Relaxed structures from a DFT study of these cases:
- solid Zn(C10H23B2N2)2 (C10H23B2N2 has SMILES CB1[C-](C)B(C)N(C(C)C)N1C(C)C); molecular crystal, 3 formula units per primitive cell, an ordered model of a disordered crystal
- gaseous Zn(C10H23B2N2)2 (C10H23B2N2 has SMILES CB1[C-](C)B(C)N(C(C)C)N1C(C)C); 3 formula units per primitive cell, an ordered model of a disordered crystal

They can include metastable forms, forms that only their symmetry keeps from distorting, and reference structures, such as a clean host or a free molecule. Many lattices were held, and may come from another functional.

The crystal (Zn(C10H23B2N2)2), relaxed in rev-vdW-DF2 with the lattice free:
{"group": "P-1", "cell": {"a": 9.914, "b": 14.937, "c": 15.05, "alpha": 113.94, "beta": 99.25, "gamma": 101.33}, "sites": [["B", "2i", 0.1977, 0.9587, 0.9337], ["B", "2i", 0.2073, 0.5749, 0.243], ["B", "2i", 0.2587, 0.1126, 0.0942], ["B", "2i", 0.2825, 0.2768, 0.5711], ["B", "2i", 0.2996, 0.7567, 0.3622], ["B", "2i", 0.3456, 0.4238, 0.7374], ["C", "2i", 0.0282, 0.1059, 0.6305], ["C", "2i", 0.0582, 0.5036, 0.6702], ["C", "2i", 0.083, 0.356, 0.8282], ["C", "2i", 0.0926, 0.7291, 0.5389], ["C", "2i", 0.1033, 0.5183, 0.3686], ["C", "2i", 0.1476, 0.4704, 0.1422], ["C", "2i", 0.1481, 0.4198, 0.3335], ["C", "2i", 0.1586, 0.8819, 0.817], ["C", "2i", 0.1672, 0.1333, 0.926], ["C", "2i", 0.1783, 0.7501, 0.9449], ["C", "2i", 0.1816, 0.1394, 0.624], ["C", "2i", 0.1828, 0.0688, 0.981], ["C", "2i", 0.2112, 0.9662, 0.2266], ["C", "2i", 0.2183, 0.3213, 0.8221], ["C", "2i", 0.2389, 0.7405, 0.5161], ["C", "2i", 0.2533, 0.1999, 0.4553], ["C", "2i", 0.2893, 0.1072, 0.6812], ["C", "2i", 0.296, 0.225, 0.1827], ["C", "2i", 0.296, 0.6792, 0.2552], ["C", "2i", 0.2985, 0.8491, 0.012], ["C", "2i", 0.3139, 0.7019, 0.1675], ["C", "2i", 0.3329, 0.3764, 0.923], ["C", "2i", 0.3334, 0.0316, 0.2085], ["C", "2i", 0.3452, 0.7096, 0.5759], ["C", "2i", 0.3668, 0.8774, 0.4206], ["C", "2i", 0.3675, 0.3911, 0.6299], ["C", "2i", 0.3902, 0.537, 0.8262], ["C", "2i", 0.4057, 0.4625, 0.5836], ["C", "2i", 0.4378, 0.8472, 0.9804], ["C", "2i", 0.4795, 0.0156, 0.2377], ["H", "2i", 0.0033, 0.317, 0.7541], ["H", "2i", 0.0074, 0.9781, 0.4005], ["H", "2i", 0.016, 0.1381, 0.7076], ["H", "2i", 0.0176, 0.7434, 0.4873], ["H", "2i", 0.0345, 0.3387, 0.8826], ["H", "2i", 0.0374, 0.4279, 0.1318], ["H", "2i", 0.0435, 0.6532, 0.5324], ["H", "2i", 0.0442, 0.8714, 0.4145], ["H", "2i", 0.0516, 0.8261, 0.7897], ["H", "2i", 0.0791, 0.7546, 0.9685], ["H", "2i", 0.0902, 0.4327, 0.6452], ["H", "2i", 0.0921, 0.5433, 0.7532], ["H", "2i", 0.0988, 0.3715, 0.3656], ["H", "2i", 0.1048, 0.7855, 0.6168], ["H", "2i", 0.1078, 0.4391, 0.8535], ["H", "2i", 0.1079, 0.0873, 0.8457], ["H", "2i", 0.1135, 0.1921, 0.9598], ["H", "2i", 0.114, 0.375, 0.251], ["H", "2i", 0.1159, 0.9927, 0.2184], ["H", "2i", 0.1169, 0.5534, 0.6427], ["H", "2i", 0.1315, 0.5532, 0.4513], ["H", "2i", 0.1401, 0.1544, 0.4189], ["H", "2i", 0.1478, 0.4853, 0.0761], ["H", "2i", 0.156, 0.7332, 0.865], ["H", "2i", 0.1564, 0.925, 0.7723], ["H", "2i", 0.1775, 0.0972, 0.5436], ["H", "2i", 0.1817, 0.8842, 0.1738], ["H", "2i", 0.1894, 0.2399, 0.8038], ["H", "2i", 0.2088, 0.6856, 0.9517], ["H", "2i", 0.2125, 0.4172, 0.1376], ["H", "2i", 0.216, 0.7157, 0.1354], ["H", "2i", 0.2338, 0.8365, 0.7961], ["H", "2i", 0.234, 0.2304, 0.2386], ["H", "2i", 0.241, 0.974, 0.3036], ["H", "2i", 0.2522, 0.0238, 0.655], ["H", "2i", 0.2649, 0.4369, 0.3586], ["H", "2i", 0.274, 0.2788, 0.1532], ["H", "2i", 0.2741, 0.1748, 0.9281], ["H", "2i", 0.2829, 0.2417, 0.412], ["H", "2i", 0.2846, 0.8233, 0.542], ["H", "2i", 0.2906, 0.3605, 0.9801], ["H", "2i", 0.2921, 0.9183, 0.4539], ["H", "2i", 0.3049, 0.1445, 0.7634], ["H", "2i", 0.3092, 0.4805, 0.5561], ["H", "2i", 0.3135, 0.6273, 0.5545], ["H", "2i", 0.315, 0.5517, 0.8733], ["H", "2i", 0.3156, 0.1441, 0.4435], ["H", "2i", 0.3177, 0.8551, 0.0882], ["H", "2i", 0.3317, 0.638, 0.1048], ["H", "2i", 0.3449, 0.1118, 0.2604], ["H", "2i", 0.3547, 0.751, 0.6573], ["H", "2i", 0.3658, 0.4598, 0.9506], ["H", "2i", 0.3936, 0.1254, 0.6659], ["H", "2i", 0.3985, 0.5926, 0.7949], ["H", "2i", 0.4012, 0.9083, 0.37], ["H", "2i", 0.4031, 0.7706, 0.1892], ["H", "2i", 0.4098, 0.2554, 0.2256], ["H", "2i", 0.423, 0.8369, 0.9024], ["H", "2i", 0.4283, 0.3495, 0.9162], ["H", "2i", 0.4393, 0.9399, 0.7825], ["H", "2i", 0.448, 0.429, 0.5179], ["H", "2i", 0.4517, 0.7293, 0.5639], ["H", "2i", 0.4624, 0.9018, 0.4835], ["H", "2i", 0.4745, 0.7834, 0.9842], ["H", "2i", 0.4772, 0.0808, 0.9702], ["H", "2i", 0.4806, 0.9354, 0.2023], ["H", "2i", 0.4848, 0.5364, 0.6375], ["H", "2i", 0.4878, 0.9568, 0.6799], ["H", "2i", 0.496, 0.5576, 0.8781], ["N", "2i", 0.185, 0.5914, 0.3403], ["N", "2i", 0.2315, 0.2462, 0.6421], ["N", "2i", 0.2327, 0.6989, 0.4083], ["N", "2i", 0.2538, 0.9385, 0.016], ["N", "2i", 0.2758, 0.3314, 0.7413], ["N", "2i", 0.296, 0.0306, 0.1097], ["Zn", "1a", 0, 0, 0], ["Zn", "2i", 0.4652, 0.6473, 0.316]]}

A free molecule (4 B, 20 C, 46 H, 4 N and 1 Zn atoms), relaxed in rev-vdW-DF2:
75
pbc="F F F"
H 3.535 -0.381 -2.485
H 2.698 -1.825 -1.888
H 3.212 -0.566 -0.757
H 2.428 0.397 3.573
H 1.848 1.836 2.717
H 2.735 0.581 1.842
H -2.719 1.027 -3.669
H -3.135 1.089 -1.954
H -2.849 -0.472 -2.737
H -3.834 -1.044 2.473
H -3.617 -1.106 0.722
H -3.634 0.455 1.554
H 2.71 3.733 -0.054
H 1.503 2.484 0.34
H 1.045 3.885 -0.657
H 3.814 3.709 -2.427
H 2.226 4.051 -3.14
H 3.145 2.62 -3.668
H 1.66 -2.608 4.545
H 2.73 -3.693 3.621
H 0.995 -4.043 3.727
H 1.538 -2.476 0.215
H 0.765 -3.88 0.987
H 2.535 -3.719 1.01
H -1.79 4.747 -2.677
H -1.731 3.674 -1.25
H -2.585 3.16 -2.728
H -0.436 4.05 -4.845
H -1.18 2.429 -4.792
H 0.594 2.595 -4.744
H -2.043 -3.684 0.562
H -3.366 -3.176 1.643
H -2.596 -4.758 1.877
H -1.106 -2.596 4.651
H -2.098 -4.056 4.383
H -2.784 -2.439 4.069
H -0.437 -2.291 -3.263
H -1.456 -2.295 -1.816
H 0.25 -2.766 -1.703
H -1.573 2.286 2.896
H -2.015 2.286 1.183
H -0.381 2.765 1.679
H 3.099 1.709 -1.358
H 2.429 -1.695 2.366
H 0.397 3.789 -2.545
H -0.508 -3.789 2.525
B 1.376 -0.02 -1.959
B 0.596 0.025 2.319
N 1.259 1.41 -2.139
N 0.43 -1.405 2.447
N -0.119 1.794 -2.278
N -0.906 -1.797 2.091
B -0.955 0.612 -2.317
B -1.708 -0.619 1.831
C 2.78 -0.733 -1.762
C 1.975 0.745 2.629
C -2.496 0.571 -2.69
C -3.282 -0.586 1.636
C 1.852 3.167 -0.449
C 2.888 3.242 -2.798
C 1.73 -3.23 3.641
C 1.59 -3.158 1.077
C -1.707 3.699 -2.351
C -0.352 3.042 -4.406
C -2.409 -3.709 1.6
C -1.87 -3.048 4.001
C -0.443 -2.056 -2.183
C -1.196 2.052 1.884
C 2.28 2.37 -1.687
C 1.55 -2.36 2.385
C -0.397 3.109 -2.875
C -1.371 -3.113 2.552
C -0.053 -0.604 -1.961
C -0.745 0.601 1.816
Zn -0.313 -0.001 -0.057
